Relaxed structures from a DFT study of Ni(PF3)3 adsorbed on Si-terminated NiSi2(111)

They can include metastable forms and reference structures, such as a clean host or a free molecule. Learned potentials proposed many of the starting structures, and made any amorphous part.

A slab (F9Ni49P3Si96), relaxed in rev-vdW-DF2 with the first 72 atoms held:
157
Lattice="13.3188 0 0 -6.6594 11.5344 0 0 0 27.5" pbc="T T F"
Si 2.22 0 6
Si 8.879 0 6
Si -1.11 1.922 6
Si 5.549 1.922 6
Si 2.22 3.845 6
Si 8.879 3.845 6
Si -1.11 5.767 6
Si 5.55 5.767 6
Si -4.44 7.69 6
Si 2.22 7.69 6
Si -1.11 9.612 6
Si 5.55 9.612 6
Ni 4.44 0 6.785
Ni 11.099 0 6.785
Ni 1.11 1.922 6.785
Ni 7.769 1.922 6.785
Ni -2.22 3.845 6.785
Ni 4.44 3.845 6.785
Ni 1.11 5.767 6.785
Ni 7.769 5.767 6.785
Ni -2.22 7.69 6.785
Ni 4.44 7.69 6.785
Ni -5.549 9.612 6.785
Ni 1.11 9.612 6.785
Si 0 0 7.57
Si 6.659 0 7.57
Si 3.33 1.922 7.57
Si 9.989 1.922 7.57
Si 0 3.845 7.57
Si 6.659 3.845 7.57
Si -3.33 5.767 7.57
Si 3.33 5.767 7.57
Si 0 7.69 7.57
Si 6.659 7.69 7.57
Si -3.33 9.612 7.57
Si 3.33 9.612 7.57
Si 4.44 0 9.139
Si 11.099 0 9.139
Si 1.11 1.922 9.139
Si 7.769 1.922 9.139
Si -2.22 3.845 9.139
Si 4.44 3.845 9.139
Si 1.11 5.767 9.139
Si 7.769 5.767 9.139
Si -2.22 7.69 9.139
Si 4.44 7.69 9.139
Si -5.549 9.612 9.139
Si 1.11 9.612 9.139
Ni 0 0 9.924
Ni 6.659 0 9.924
Ni 3.33 1.922 9.924
Ni 9.989 1.922 9.924
Ni 0 3.845 9.924
Ni 6.659 3.845 9.924
Ni -3.33 5.767 9.924
Ni 3.33 5.767 9.924
Ni 0 7.69 9.924
Ni 6.659 7.69 9.924
Ni -3.33 9.612 9.924
Ni 3.33 9.612 9.924
Si 2.22 0 10.709
Si 8.879 0 10.709
Si -1.11 1.922 10.709
Si 5.549 1.922 10.709
Si 2.22 3.845 10.709
Si 8.879 3.845 10.709
Si -1.11 5.767 10.709
Si 5.55 5.767 10.709
Si -4.44 7.69 10.709
Si 2.22 7.69 10.709
Si -1.11 9.612 10.709
Si 5.55 9.612 10.709
Si 0.007 0.009 12.273
Si 6.665 0.009 12.275
Si 3.332 1.934 12.273
Si 9.991 1.927 12.282
Si 0.002 3.85 12.275
Si 6.664 3.856 12.273
Si -3.324 5.774 12.275
Si 3.332 5.78 12.279
Si 0.004 7.698 12.274
Si 6.67 7.697 12.274
Si -3.321 9.62 12.279
Si 3.336 9.623 12.275
Ni 2.224 0.009 13.068
Ni 8.879 0 13.082
Ni -1.107 1.923 13.07
Ni 5.551 1.933 13.061
Ni 2.22 3.853 13.066
Ni 8.88 3.851 13.069
Ni -1.107 5.771 13.063
Ni 5.554 5.777 13.067
Ni -4.431 7.695 13.07
Ni 2.22 7.705 13.074
Ni -1.1 9.619 13.073
Ni 5.559 9.618 13.061
Si 4.444 0.005 13.849
Si 4.44 3.849 13.848
Si 4.44 7.697 13.85
Si -5.546 9.615 13.849
Si 1.11 1.928 13.853
Si 7.768 1.926 13.856
Si -2.217 3.849 13.853
Si 1.109 5.775 13.854
Si 7.773 5.771 13.855
Si -2.211 7.691 13.857
Si 1.109 9.617 13.876
Si 4.441 11.531 13.859
Si 2.218 0.013 15.444
Si -1.106 1.924 15.447
Si 5.55 1.934 15.435
Si 2.215 3.854 15.439
Si 8.881 3.854 15.447
Si -1.111 5.764 15.448
Si 5.563 5.774 15.442
Si -4.425 7.692 15.446
Si 2.216 7.702 15.445
Si -1.101 9.618 15.447
Si 5.561 9.616 15.435
Si 8.88 0.002 15.463
Ni 4.442 0.005 16.153
Ni 1.111 1.934 16.166
Ni 7.768 1.927 16.163
Ni -2.217 3.846 16.162
Ni 4.443 3.851 16.155
Ni 1.105 5.788 16.163
Ni 7.779 5.777 16.167
Ni -2.195 7.693 16.166
Ni 4.44 7.694 16.157
Ni -5.546 9.616 16.157
Ni 1.114 9.625 16.211
Ni 4.441 11.529 16.168
Si 0.001 0.005 16.903
Si 6.645 0.012 16.909
Si 3.332 1.93 16.893
Si 9.998 1.934 16.883
Si 0.004 3.862 16.901
Si 6.663 3.852 16.902
Si -3.313 5.779 16.907
Si 3.334 5.763 16.855
Si 6.661 7.696 16.896
Si -3.335 9.616 16.866
Si 3.337 9.596 16.904
Si 0.024 7.727 16.957
Ni 0.812 9.011 18.869
F 8.97 0.412 19.384
F 2.982 6.732 19.766
F -2.202 8.246 19.776
P 2.063 10.454 19.846
F -1.928 10.629 19.75
F 0.722 5.935 19.858
P 1.513 7.301 19.896
P -1.047 9.321 19.86
F 3.556 10.066 20.197
F 1.603 10.79 21.323
F -0.9 9.319 21.434
F 1.521 7.484 21.468

A slab (F9Ni49P3Si96), relaxed in rev-vdW-DF2 with the first 72 atoms held:
157
Lattice="13.3188 0 0 -6.6594 11.5344 0 0 0 27.5" pbc="T T F"
Si 2.22 0 6
Si 8.879 0 6
Si -1.11 1.922 6
Si 5.549 1.922 6
Si 2.22 3.845 6
Si 8.879 3.845 6
Si -1.11 5.767 6
Si 5.55 5.767 6
Si -4.44 7.69 6
Si 2.22 7.69 6
Si -1.11 9.612 6
Si 5.55 9.612 6
Ni 4.44 0 6.785
Ni 11.099 0 6.785
Ni 1.11 1.922 6.785
Ni 7.769 1.922 6.785
Ni -2.22 3.845 6.785
Ni 4.44 3.845 6.785
Ni 1.11 5.767 6.785
Ni 7.769 5.767 6.785
Ni -2.22 7.69 6.785
Ni 4.44 7.69 6.785
Ni -5.549 9.612 6.785
Ni 1.11 9.612 6.785
Si 0 0 7.57
Si 6.659 0 7.57
Si 3.33 1.922 7.57
Si 9.989 1.922 7.57
Si 0 3.845 7.57
Si 6.659 3.845 7.57
Si -3.33 5.767 7.57
Si 3.33 5.767 7.57
Si 0 7.69 7.57
Si 6.659 7.69 7.57
Si -3.33 9.612 7.57
Si 3.33 9.612 7.57
Si 4.44 0 9.139
Si 11.099 0 9.139
Si 1.11 1.922 9.139
Si 7.769 1.922 9.139
Si -2.22 3.845 9.139
Si 4.44 3.845 9.139
Si 1.11 5.767 9.139
Si 7.769 5.767 9.139
Si -2.22 7.69 9.139
Si 4.44 7.69 9.139
Si -5.549 9.612 9.139
Si 1.11 9.612 9.139
Ni 0 0 9.924
Ni 6.659 0 9.924
Ni 3.33 1.922 9.924
Ni 9.989 1.922 9.924
Ni 0 3.845 9.924
Ni 6.659 3.845 9.924
Ni -3.33 5.767 9.924
Ni 3.33 5.767 9.924
Ni 0 7.69 9.924
Ni 6.659 7.69 9.924
Ni -3.33 9.612 9.924
Ni 3.33 9.612 9.924
Si 2.22 0 10.709
Si 8.879 0 10.709
Si -1.11 1.922 10.709
Si 5.549 1.922 10.709
Si 2.22 3.845 10.709
Si 8.879 3.845 10.709
Si -1.11 5.767 10.709
Si 5.55 5.767 10.709
Si -4.44 7.69 10.709
Si 2.22 7.69 10.709
Si -1.11 9.612 10.709
Si 5.55 9.612 10.709
Si 0.004 0.007 12.273
Si 6.663 0.012 12.279
Si 3.334 1.932 12.276
Si 9.997 1.933 12.275
Si 0.011 3.853 12.281
Si 6.666 3.853 12.274
Si -3.319 5.775 12.275
Si 3.333 5.776 12.275
Si 0.005 7.7 12.272
Si 6.663 7.694 12.279
Si -3.325 9.617 12.273
Si 3.333 9.626 12.274
Ni 2.223 0.004 13.06
Ni 8.882 0.013 13.07
Ni -1.103 1.927 13.069
Ni 5.552 1.935 13.073
Ni 2.232 3.852 13.083
Ni 8.887 3.853 13.062
Ni -1.098 5.776 13.07
Ni 5.549 5.766 13.073
Ni -4.435 7.692 13.065
Ni 2.223 7.701 13.06
Ni -1.108 9.618 13.068
Ni 5.551 9.618 13.067
Si 4.44 0.005 13.849
Si 4.44 7.69 13.85
Si -5.546 9.614 13.847
Si 1.113 9.617 13.85
Si 11.1 0.005 13.854
Si 1.115 1.923 13.857
Si 7.771 1.934 13.858
Si -2.217 3.849 13.853
Si 4.443 3.845 13.876
Si 1.119 5.774 13.861
Si 7.771 5.766 13.853
Si -2.217 7.691 13.853
Si 2.221 0.002 15.435
Si 8.881 0.02 15.447
Si -1.107 1.926 15.447
Si 5.552 1.934 15.447
Si 8.894 3.853 15.447
Si -1.101 5.778 15.448
Si 5.552 5.765 15.444
Si -4.434 7.687 15.439
Si 2.221 7.704 15.436
Si -1.107 9.612 15.444
Si 5.549 9.627 15.442
Si 2.229 3.851 15.463
Ni 4.445 0.006 16.153
Ni 11.097 0.01 16.166
Ni 1.117 1.926 16.163
Ni 7.765 1.95 16.167
Ni 4.437 3.848 16.209
Ni -2.211 3.853 16.161
Ni 1.126 5.777 16.17
Ni 7.765 5.758 16.162
Ni -2.219 7.692 16.165
Ni 4.447 7.694 16.156
Ni -5.544 9.618 16.154
Ni 1.116 9.62 16.158
Si 0.004 0.007 16.901
Si 6.67 0.002 16.868
Si 3.338 1.91 16.909
Si 9.983 1.938 16.909
Si -0.003 3.853 16.884
Si 3.354 5.787 16.908
Si 9.984 5.768 16.901
Si 0.007 7.696 16.906
Si 6.672 7.702 16.855
Si -3.325 9.618 16.891
Si 3.335 9.617 16.895
Si 6.624 3.856 16.96
Ni 5.1 3.908 18.867
F 1.813 3.693 19.388
F 5.105 0.729 19.748
F 7.295 1.707 19.777
P 3.221 4.246 19.846
F 5.938 6.942 19.764
P 5.782 2.153 19.86
P 6.21 5.39 19.891
F 7.787 5.417 19.854
F 2.789 5.729 20.192
F 3.171 3.684 21.325
F 5.707 2.279 21.433
F 6.048 5.3 21.463

A slab (F9Ni49P3Si96), relaxed in rev-vdW-DF2 with the first 72 atoms held:
157
Lattice="13.3188 0 0 -6.6594 11.5344 0 0 0 27.5" pbc="T T F"
Si 2.22 0 6
Si 8.879 0 6
Si -1.11 1.922 6
Si 5.549 1.922 6
Si 2.22 3.845 6
Si 8.879 3.845 6
Si -1.11 5.767 6
Si 5.55 5.767 6
Si -4.44 7.69 6
Si 2.22 7.69 6
Si -1.11 9.612 6
Si 5.55 9.612 6
Ni 4.44 0 6.785
Ni 11.099 0 6.785
Ni 1.11 1.922 6.785
Ni 7.769 1.922 6.785
Ni -2.22 3.845 6.785
Ni 4.44 3.845 6.785
Ni 1.11 5.767 6.785
Ni 7.769 5.767 6.785
Ni -2.22 7.69 6.785
Ni 4.44 7.69 6.785
Ni -5.549 9.612 6.785
Ni 1.11 9.612 6.785
Si 0 0 7.57
Si 6.659 0 7.57
Si 3.33 1.922 7.57
Si 9.989 1.922 7.57
Si 0 3.845 7.57
Si 6.659 3.845 7.57
Si -3.33 5.767 7.57
Si 3.33 5.767 7.57
Si 0 7.69 7.57
Si 6.659 7.69 7.57
Si -3.33 9.612 7.57
Si 3.33 9.612 7.57
Si 4.44 0 9.139
Si 11.099 0 9.139
Si 1.11 1.922 9.139
Si 7.769 1.922 9.139
Si -2.22 3.845 9.139
Si 4.44 3.845 9.139
Si 1.11 5.767 9.139
Si 7.769 5.767 9.139
Si -2.22 7.69 9.139
Si 4.44 7.69 9.139
Si -5.549 9.612 9.139
Si 1.11 9.612 9.139
Ni 0 0 9.924
Ni 6.659 0 9.924
Ni 3.33 1.922 9.924
Ni 9.989 1.922 9.924
Ni 0 3.845 9.924
Ni 6.659 3.845 9.924
Ni -3.33 5.767 9.924
Ni 3.33 5.767 9.924
Ni 0 7.69 9.924
Ni 6.659 7.69 9.924
Ni -3.33 9.612 9.924
Ni 3.33 9.612 9.924
Si 2.22 0 10.709
Si 8.879 0 10.709
Si -1.11 1.922 10.709
Si 5.549 1.922 10.709
Si 2.22 3.845 10.709
Si 8.879 3.845 10.709
Si -1.11 5.767 10.709
Si 5.55 5.767 10.709
Si -4.44 7.69 10.709
Si 2.22 7.69 10.709
Si -1.11 9.612 10.709
Si 5.55 9.612 10.709
Si 0.005 0.008 12.278
Si 6.671 0.005 12.275
Si 3.328 1.935 12.275
Si 10.002 1.934 12.28
Si -0.004 3.858 12.274
Si 6.669 3.862 12.277
Si -3.326 5.781 12.278
Si 3.333 5.785 12.28
Si 0.004 7.698 12.278
Si 6.669 7.699 12.278
Si -3.324 9.622 12.282
Si 3.343 9.615 12.274
Ni 8.896 -0.001 13.047
Ni 5.555 1.932 13.044
Ni 2.21 3.86 13.047
Ni 2.218 0.012 13.07
Ni -1.097 1.929 13.077
Ni 8.886 3.859 13.063
Ni -1.11 5.779 13.075
Ni 5.558 5.781 13.063
Ni -4.435 7.698 13.073
Ni 2.219 7.705 13.077
Ni -1.099 9.617 13.069
Ni 5.559 9.617 13.075
Si 4.441 0.003 13.823
Si 7.778 1.923 13.816
Si 4.435 3.853 13.816
Si 11.103 0.002 13.861
Si 1.121 1.931 13.877
Si -2.22 3.848 13.862
Si 1.109 5.772 13.861
Si 7.772 5.772 13.87
Si -2.219 7.699 13.87
Si 4.442 7.691 13.861
Si -5.542 9.617 13.87
Si 1.112 9.626 13.878
Si 5.566 1.952 15.403
Si 2.203 3.864 15.431
Si 2.245 11.53 15.431
Si 2.225 0.007 15.454
Si -1.089 1.931 15.458
Si 8.875 3.848 15.459
Si -1.117 5.775 15.456
Si 5.554 5.766 15.459
Si 2.216 7.712 15.458
Si 8.875 7.682 15.462
Si -1.107 9.62 15.454
Si 5.559 9.61 15.455
Ni 4.441 0.002 16.106
Ni 7.789 1.904 16.093
Ni 4.414 3.853 16.092
Ni 11.119 0.003 16.172
Ni 1.146 1.93 16.198
Ni -2.209 3.846 16.17
Ni 1.103 5.787 16.172
Ni 7.762 5.755 16.179
Ni -2.224 7.699 16.184
Ni 4.434 7.7 16.17
Ni -5.539 9.613 16.184
Ni 1.098 9.648 16.198
Si 0.011 0.008 16.889
Si 6.605 0.088 16.932
Si 3.432 1.92 16.933
Si 9.976 1.919 16.889
Si 0.014 3.844 16.909
Si 3.333 5.755 16.888
Si 9.982 5.764 16.913
Si 0.001 7.703 16.889
Si 6.66 7.682 16.913
Si -3.309 9.648 16.929
Si 3.322 9.624 16.909
Si 6.622 3.78 16.967
Ni 4.839 0.688 18.626
P 6.005 2.721 19.318
F 1.764 0.205 19.496
F -0.702 9.324 19.508
F 7.562 2.878 19.667
F 5.371 4.155 19.66
P 3.107 0.971 19.821
P -0.701 10.873 19.822
F 2.511 2.419 20.019
F 0.853 11.077 20.005
F 5.708 2.225 20.86
F 3.194 0.579 21.342
F -1.072 10.767 21.346

A slab (F9Ni49P3Si96), relaxed in rev-vdW-DF2 with the first 72 atoms held:
157
Lattice="13.3188 0 0 -6.6594 11.5344 0 0 0 27.5" pbc="T T F"
Si 2.22 0 6
Si 8.879 0 6
Si -1.11 1.922 6
Si 5.549 1.922 6
Si 2.22 3.845 6
Si 8.879 3.845 6
Si -1.11 5.767 6
Si 5.55 5.767 6
Si -4.44 7.69 6
Si 2.22 7.69 6
Si -1.11 9.612 6
Si 5.55 9.612 6
Ni 4.44 0 6.785
Ni 11.099 0 6.785
Ni 1.11 1.922 6.785
Ni 7.769 1.922 6.785
Ni -2.22 3.845 6.785
Ni 4.44 3.845 6.785
Ni 1.11 5.767 6.785
Ni 7.769 5.767 6.785
Ni -2.22 7.69 6.785
Ni 4.44 7.69 6.785
Ni -5.549 9.612 6.785
Ni 1.11 9.612 6.785
Si 0 0 7.57
Si 6.659 0 7.57
Si 3.33 1.922 7.57
Si 9.989 1.922 7.57
Si 0 3.845 7.57
Si 6.659 3.845 7.57
Si -3.33 5.767 7.57
Si 3.33 5.767 7.57
Si 0 7.69 7.57
Si 6.659 7.69 7.57
Si -3.33 9.612 7.57
Si 3.33 9.612 7.57
Si 4.44 0 9.139
Si 11.099 0 9.139
Si 1.11 1.922 9.139
Si 7.769 1.922 9.139
Si -2.22 3.845 9.139
Si 4.44 3.845 9.139
Si 1.11 5.767 9.139
Si 7.769 5.767 9.139
Si -2.22 7.69 9.139
Si 4.44 7.69 9.139
Si -5.549 9.612 9.139
Si 1.11 9.612 9.139
Ni 0 0 9.924
Ni 6.659 0 9.924
Ni 3.33 1.922 9.924
Ni 9.989 1.922 9.924
Ni 0 3.845 9.924
Ni 6.659 3.845 9.924
Ni -3.33 5.767 9.924
Ni 3.33 5.767 9.924
Ni 0 7.69 9.924
Ni 6.659 7.69 9.924
Ni -3.33 9.612 9.924
Ni 3.33 9.612 9.924
Si 2.22 0 10.709
Si 8.879 0 10.709
Si -1.11 1.922 10.709
Si 5.549 1.922 10.709
Si 2.22 3.845 10.709
Si 8.879 3.845 10.709
Si -1.11 5.767 10.709
Si 5.55 5.767 10.709
Si -4.44 7.69 10.709
Si 2.22 7.69 10.709
Si -1.11 9.612 10.709
Si 5.55 9.612 10.709
Si 0.002 0.013 12.281
Si 6.662 0.006 12.273
Si 3.337 1.932 12.273
Si 9.995 1.931 12.276
Si 0.006 3.852 12.275
Si 6.668 3.854 12.279
Si -3.326 5.777 12.274
Si 3.34 5.777 12.274
Si 0.002 7.695 12.279
Si 6.665 7.701 12.275
Si -3.328 9.625 12.275
Si 3.334 9.619 12.273
Ni 2.222 0.015 13.07
Ni 8.881 0.005 13.06
Ni -1.109 1.937 13.082
Ni 5.554 1.927 13.068
Ni 2.229 3.853 13.06
Ni 8.889 3.853 13.073
Ni -1.11 5.766 13.073
Ni 5.559 5.776 13.07
Ni -4.437 7.701 13.062
Ni 2.224 7.694 13.067
Ni -1.11 9.618 13.065
Ni 5.55 9.62 13.068
Si 7.774 1.926 13.849
Si 1.11 5.768 13.85
Si 1.11 9.616 13.847
Si 4.439 0.003 13.853
Si 11.097 0.005 13.856
Si 1.112 1.934 13.862
Si -2.22 3.848 13.875
Si 4.443 3.85 13.85
Si 7.779 5.774 13.859
Si -2.221 7.69 13.853
Si 4.444 7.693 13.854
Si -5.547 9.616 13.853
Si 2.225 0.013 15.448
Si 8.88 0.002 15.434
Si 5.548 1.925 15.444
Si 2.232 3.853 15.436
Si 8.889 3.853 15.448
Si -1.112 5.769 15.443
Si 5.566 5.779 15.447
Si -4.44 7.706 15.447
Si 2.233 7.697 15.442
Si -1.115 9.616 15.439
Si 5.551 9.616 15.447
Si -1.109 1.933 15.463
Ni 4.441 0.002 16.165
Ni 11.099 0.008 16.163
Ni 1.111 1.942 16.171
Ni 7.771 1.93 16.153
Ni -2.215 3.844 16.208
Ni 4.444 3.854 16.158
Ni 1.111 5.775 16.156
Ni 7.797 5.777 16.168
Ni -2.225 7.681 16.161
Ni 4.449 7.693 16.166
Ni -5.547 9.624 16.161
Ni 1.113 9.62 16.154
Si 0.009 0.002 16.884
Si 6.662 0.007 16.891
Si 3.332 1.932 16.906
Si 9.975 1.923 16.908
Si 0.004 3.876 16.909
Si 6.656 3.855 16.869
Si 3.331 5.775 16.895
Si 0.004 7.707 16.854
Si 6.676 7.692 16.909
Si -3.326 9.608 16.901
Si 3.334 9.619 16.901
Si -3.3 5.742 16.96
Ni -2.482 4.449 18.866
F 12.275 1.485 19.388
F 8.072 2.884 19.748
P -1.261 2.983 19.846
F 7.838 5.271 19.776
F -0.251 6.67 19.765
P 8.975 4.177 19.86
P -1.737 6.146 19.889
F -2.487 7.533 19.851
F 0.241 3.34 20.194
F 11.592 2.66 21.324
F 9.121 4.175 21.433
F -1.74 5.96 21.461
